Relaxed surfaces of AcSBr (R-3m)

Miller indices refer to the conventional cell with roughly a = 5.1 Å, c = 25.8 Å. A slab's termination, or an adsorbate's site, needn't be the most stable one. Unless it was free, the lattice is the bulk crystal's, which may come from another functional.

A (01-12) slab (8 Ac, 8 Br and 8 S atoms), relaxed in r2SCAN+rVV10:
24
Lattice="5.0149 0 0 0 9.1668 0 0 0 30.2301" pbc="T T F"
Br 0 6.079 7.543
S 2.507 1.817 7.949
Ac 2.507 4.532 8.92
Ac 0 0.703 9.038
Br 2.507 7.812 9.843
S 0 3.418 10.068
S 0 0.351 11.987
Br 2.507 5.013 12.087
Ac 0 3.12 12.994
Ac 2.507 8.358 13.121
Br 0 6.487 14.042
S 2.507 1.956 14.114
S 2.507 8.147 16.116
Br 0 3.616 16.188
Ac 2.507 1.745 17.11
Ac 0 6.983 17.236
Br 2.507 5.09 18.143
S 0 0.586 18.243
S 0 6.685 20.162
Br 2.507 2.29 20.387
Ac 0 0.233 21.192
Ac 2.507 5.571 21.31
S 2.507 8.286 22.281
Br 0 4.024 22.687

A (10-11) slab (8 Ac, 8 Br and 8 S atoms), relaxed in r2SCAN+rVV10:
24
Lattice="5.0149 0 0 -2.5075 8.8172 0 0 0 34.03" pbc="T T F"
Br 2.507 6.208 7.69
Ac 0 5.741 9.576
S 0 2.977 10.149
S 2.508 5.537 11.2
Ac 2.507 2.673 11.689
Br 0 8.114 11.788
Br 0 1.383 13.413
Ac 2.507 6.848 13.807
S 2.507 3.948 14.36
S 0 6.372 15.336
Ac 0 3.455 15.896
Br 2.508 8.728 16.537
Br 2.507 2.228 17.493
Ac 0 7.502 18.134
S 0 4.584 18.694
S 2.508 7.009 19.67
Ac 2.508 4.109 20.223
Br 2.508 0.757 20.617
Br 0 2.842 22.242
Ac 2.508 8.284 22.341
S 2.507 5.419 22.83
S 0 7.979 23.881
Ac 0 5.216 24.454
Br 2.507 4.749 26.34

A (10-14) slab (10 Ac, 10 Br and 10 S atoms), relaxed in r2SCAN+rVV10:
30
Lattice="5.0149 0 0 0 10.4489 0 0 0 37.5665" pbc="T T F"
Br 0 2.332 8.186
Ac 2.507 2.552 10.137
Br 2.507 5.533 11.519
S 2.507 0.161 11.675
S 0 2.854 11.679
Ac 0 0.421 13.223
Ac 0 4.991 13.595
Br 0 7.931 14.798
S 2.507 5.26 15.231
S 0 2.604 15.25
Br 2.507 10.412 15.322
Ac 2.507 2.842 16.854
Ac 2.507 7.53 17.112
S 0 7.739 18.67
Br 2.507 10.39 18.744
Br 0 2.466 18.823
S 2.507 5.117 18.897
Ac 0 5.325 20.454
Ac 0 10.014 20.712
Br 0 2.443 22.244
S 0 7.596 22.335
S 2.507 10.252 22.316
Br 2.507 4.925 22.769
Ac 2.507 7.865 23.972
Ac 2.507 1.986 24.343
S 0 2.246 25.891
S 2.507 10.002 25.888
Br 0 7.322 26.048
Ac 0 10.303 27.429
Br 2.507 0.075 29.381

A (10-17) slab (10 Ac, 10 Br and 10 S atoms), relaxed in r2SCAN+rVV10 with the first 20 atoms held:
30
Lattice="5.0149 0 0 -2.5075 13.3544 0 0 0 34.9968" pbc="T T F"
Ac 2.507 0.731 12.807
Br 2.507 3.903 13.557
Ac 0 9.5 13.704
S 0 1.351 14.307
S 0 12.175 15.033
Ac 0 4.026 15.636
Br 2.507 9.624 15.783
Br 0 7.198 16.386
Ac 2.507 12.796 16.532
S 2.507 4.647 17.136
S 0 2.116 17.861
Ac 2.507 7.322 18.464
Br 0 12.919 18.611
Br 2.507 10.494 19.214
Ac 2.507 2.737 19.361
S 0 7.942 19.964
S 2.507 5.412 20.69
Ac 0 10.618 21.293
Br 0 2.861 21.44
Ac 0 6.033 22.189
Br 0 10.002 8.356
Ac 2.507 10.741 10.177
Br 0 0.628 10.646
S 0 11.455 11.589
S 2.507 8.813 12.27
S 2.507 11.305 22.727
S 0 8.663 23.408
Br 2.507 6.135 24.351
Ac 2.507 9.377 24.82
Br 0 10.115 26.641

A (20-25) slab (12 Ac, 12 Br and 12 S atoms), relaxed in r2SCAN+rVV10 with the first 20 atoms held:
36
Lattice="5.0149 0 0 -2.5075 18.841 0 0 0 32.3929" pbc="T T F"
S 0 3 12.943
S 2.507 5.586 13.435
Ac 0 15.962 13.821
Br 0 8.202 13.915
Br 2.507 10.639 14.469
Ac 2.507 2.879 14.562
S 0 13.255 14.948
S 2.507 15.841 15.44
Ac 2.507 7.376 15.826
Br 0 18.457 15.919
Br 0 2.053 16.473
Ac 2.507 13.133 16.567
S 2.507 4.669 16.953
S 0 7.255 17.445
Ac 2.507 17.631 17.831
Br 2.507 9.87 17.924
Br 0 12.308 18.478
Ac 0 4.547 18.571
S 2.507 14.923 18.958
S 0 17.509 19.45
Br 0 14.418 8.013
Br 2.507 5.877 9.921
Ac 2.507 14.226 9.962
S 2.507 11.572 10.976
S 0 14.213 11.543
Ac 0 5.601 11.878
Br 2.507 16.913 11.879
Ac 0 11.514 12.561
Ac 0 8.996 19.832
Br 2.507 3.597 20.514
Ac 0 14.908 20.515
S 0 6.297 20.85
S 2.507 8.937 21.417
Ac 2.507 6.284 22.431
Br 2.507 14.633 22.472
Br 0 6.091 24.38

A (02-21) slab (12 Ac, 12 Br and 12 S atoms), relaxed in r2SCAN+rVV10 with the first 16 atoms held:
36
Lattice="5.0149 0 0 -2.5075 17.4552 0 0 0 30.3959" pbc="T T F"
Ac 0 2.027 12.521
S 0 4.949 12.764
S 0 11.426 13.303
Ac 0 14.348 13.547
Br 2.507 0.415 13.84
Br 2.507 7.052 14.392
Ac 2.507 10.574 14.685
S 2.507 13.496 14.928
S 0 2.518 15.467
Ac 0 5.44 15.711
Br 0 8.962 16.004
Br 0 15.6 16.556
Ac 2.507 1.666 16.849
S 2.507 4.589 17.092
S 2.507 11.065 17.632
Ac 2.507 13.988 17.875
Br 0 15.328 7.502
S 2.507 11.516 8.985
Ac 2.507 14.328 9.178
Br 0 7.124 9.792
Ac 0 10.789 10.386
S 0 13.693 10.685
S 2.508 2.874 11.163
Ac 2.508 5.748 11.44
Br 2.507 9.165 11.714
Br 2.508 16.085 11.903
Br 2.507 17.385 18.493
Br 0 6.85 18.682
Ac 0 10.267 18.956
S 0 13.141 19.233
S 2.508 2.322 19.711
Ac 2.508 5.225 20.01
Br 2.508 8.891 20.604
Ac 0 1.687 21.218
S 0 4.498 21.411
Br 2.508 0.686 22.894

A (02-27) slab (14 Ac, 14 Br and 14 S atoms), relaxed in r2SCAN+rVV10 with the first 16 atoms held:
42
Lattice="5.0149 0 0 2.5075 20.1316 0 0 0 29.4156" pbc="T T F"
Ac 2.507 19.39 12.534
Br 5.015 5.178 12.631
Br 5.015 17.368 13.032
Ac 2.507 3.155 13.129
S 2.507 9.594 13.529
S 5.015 1.793 14.01
Ac 5.015 8.231 14.41
Br 5.015 14.15 14.508
Br 2.507 6.209 14.908
Ac 2.507 12.128 15.005
S 2.507 18.567 15.405
S 5.015 10.765 15.887
Ac 5.015 17.204 16.287
Br 2.507 2.991 16.384
Br 2.507 15.182 16.784
Ac 5.015 0.969 16.881
S 5.015 3.007 7.964
Br 2.507 7.325 8.488
Ac 2.507 1.683 8.892
Br 2.508 19.69 9.208
Ac 5.015 5.448 9.455
S 5.015 11.807 9.82
S 2.508 4.144 10.366
Br 2.507 16.069 10.412
Ac 2.508 10.477 10.674
Br 5.015 8.369 11.099
Ac 5.015 14.253 11.322
S 2.507 0.65 11.667
S 2.508 12.941 12.21
S 5.015 7.418 17.205
S 5.015 19.71 17.748
Ac 2.507 6.106 18.094
Br 2.507 11.99 18.316
Ac 5.015 9.883 18.742
Br 5.015 4.291 19.004
S 5.015 16.215 19.049
S 2.507 8.553 19.595
Ac 2.507 14.912 19.961
Br 5.015 0.67 20.208
Ac 5.015 18.677 20.524
Br 5.015 13.034 20.928
S 2.507 17.353 21.452

A (0 1 -1 11) slab (12 Ac, 12 Br and 12 S atoms), relaxed in r2SCAN+rVV10 with the first 16 atoms held:
36
Lattice="5.0149 0 0 2.5075 18.1449 0 0 0 29.9723" pbc="T T F"
S 5.015 0.645 12.634
Ac 5.015 17.167 12.683
Ac 2.507 5.862 13.125
S 5.015 4.239 13.175
Br 5.015 7.85 13.745
Br 5.015 11.367 14.145
S 5.015 14.978 14.715
Ac 2.507 13.355 14.765
Ac 5.015 2.05 15.207
S 2.507 0.428 15.257
Br 2.507 4.038 15.827
Br 2.507 7.556 16.227
Ac 5.015 9.544 16.847
S 2.507 11.166 16.797
S 2.507 14.761 17.339
Ac 5.015 16.383 17.289
Br 5.015 4.551 7.838
S 5.015 8.204 8.56
Ac 2.507 6.619 8.68
Br 2.507 0.781 9.877
Ac 5.015 2.805 10.615
S 2.508 4.419 10.593
Ac 5.015 9.589 11.075
S 2.507 8.01 11.187
Br 2.508 11.59 11.158
Br 2.507 15.215 11.986
Br 5.015 0.19 17.986
Br 5.015 3.815 18.815
S 5.015 7.395 18.785
Ac 2.507 5.817 18.898
S 5.015 10.987 19.38
Ac 2.507 12.6 19.357
Br 5.015 14.625 20.095
Ac 5.015 8.786 21.293
S 2.507 7.202 21.413
Br 2.507 10.855 22.134

A (31-45) slab (22 Ac, 22 Br and 22 S atoms), relaxed in r2SCAN+rVV10:
66
Lattice="9.1668 0 0 4.1153 17.607 0 0 0 31.3821" pbc="T T F"
Br 9.419 14.438 7.796
Br 6.664 1.417 8.893
Ac 8.224 11.992 9.324
S 5.523 12.568 9.85
Br 8.578 5.652 10.1
S 7.337 9.356 10.069
Ac 9.611 16.462 10.232
S 6.932 17.053 10.892
Ac 4.691 9.95 10.985
Br 10.664 10.855 10.97
Ac 6.929 3.387 11.364
S 8.698 13.869 11.405
Br 2.763 7.5 11.555
S 4.251 3.992 12.011
Ac 5.935 14.506 12.012
Br 11.905 15.232 12.172
Ac 8.567 7.939 12.343
S 5.981 0.754 12.415
Ac 3.231 1.449 13.025
Br 4.146 12.048 13.176
Br 9.153 2.294 13.346
S 5.822 8.689 13.31
S 7.293 5.47 13.485
Ac 9.982 12.654 13.758
Ac 4.496 6.083 14.075
Br 5.449 16.711 14.21
S 7.163 13.33 14.545
S 8.922 10.055 14.566
Br 10.467 6.828 14.819
Ac 11.351 17.332 14.813
Br 2.755 3.649 15.258
Ac 6.152 10.685 15.448
S 4.404 0.365 15.616
S 10.25 14.779 15.766
Ac 8.502 4.458 15.934
Br 2.732 11.494 16.124
Br 4.187 8.316 16.563
Ac 7.418 15.419 16.569
S 7.49 1.813 16.838
S 5.732 5.089 16.816
Br 4.153 16.04 17.172
Ac 10.158 9.061 17.307
Ac 4.671 2.49 17.624
S 7.361 9.674 17.897
Br 5.501 12.85 18.036
S 8.832 6.455 18.073
Br 1.341 3.096 18.206
Ac 11.423 13.695 18.357
Ac 6.086 7.205 19.04
S 8.673 14.39 18.967
Br 6.864 17.519 19.21
Ac 8.719 0.638 19.37
S 10.403 11.152 19.371
Br 2.724 7.644 19.828
S 5.955 1.275 19.978
Ac 7.725 11.757 20.018
Br 3.989 4.289 20.412
Ac 9.963 5.194 20.397
S 11.837 15.698 20.49
Ac 9.158 16.289 21.15
S 7.317 5.787 21.313
Br 6.076 9.491 21.282
S 9.131 2.576 21.532
Ac 6.43 3.152 22.058
Br 7.99 13.726 22.489
Br 5.235 0.706 23.586

A (01-15) slab (10 Ac, 10 Br and 10 S atoms), relaxed in r2SCAN+rVV10:
30
Lattice="5.0149 0 0 2.5075 11.3155 0 0 0 31.672" pbc="T T F"
S 5.015 2.725 8.016
Br 2.507 10.438 8.583
Ac 2.507 1.27 8.695
Br 2.507 6.729 9.251
Ac 5.015 4.813 9.957
S 2.507 3.369 10.636
S 5.015 11.085 11.236
Ac 2.507 9.576 11.744
Br 5.015 7.489 11.953
Br 5.015 4.058 13.065
Ac 2.507 1.95 13.202
S 5.015 0.44 13.747
S 2.508 8.266 14.51
Ac 5.015 6.805 15.228
Br 2.507 4.723 15.371
Br 2.507 1.239 16.301
Ac 2.507 10.473 16.444
S 5.015 9.012 17.162
S 5.015 5.521 17.925
Ac 2.507 4.011 18.47
Br 5.015 1.904 18.607
Br 2.507 9.788 19.719
Ac 5.015 7.701 19.927
S 2.507 6.193 20.436
S 2.507 2.593 21.036
Ac 5.015 1.148 21.715
Br 5.015 10.549 22.421
Ac 2.507 4.692 22.977
Br 5.015 6.839 23.089
S 5.015 3.237 23.656

A (01-18) slab (10 Ac, 10 Br and 10 S atoms), relaxed in r2SCAN+rVV10 with the first 12 atoms held:
30
Lattice="5.0149 0 0 0 14.4837 0 0 0 28.9497" pbc="T T F"
Ac 2.507 0.24 12.898
Br 0 5.835 13.116
Br 0 2.296 13.226
S 0 9.489 13.161
S 0 13.125 13.18
Ac 2.507 7.891 13.444
Ac 0 11.25 15.506
Br 2.507 2.362 15.724
S 2.507 6.017 15.769
S 2.507 9.652 15.789
Br 2.507 13.307 15.834
Ac 0 4.418 16.052
Br 0 12.727 7.846
S 0 1.964 8.044
Ac 2.507 0.413 8.387
Br 2.507 5.674 10.171
Ac 0 3.666 10.355
Br 2.507 9.368 10.427
S 2.507 12.991 10.583
S 2.507 2.125 10.687
Ac 0 11.382 10.837
Ac 2.507 7.759 18.112
S 0 2.533 18.262
S 0 6.15 18.367
Br 0 9.774 18.523
Ac 2.507 0.992 18.595
Br 0 13.468 18.778
Ac 0 4.245 20.563
S 2.507 2.693 20.906
Br 2.507 6.415 21.103
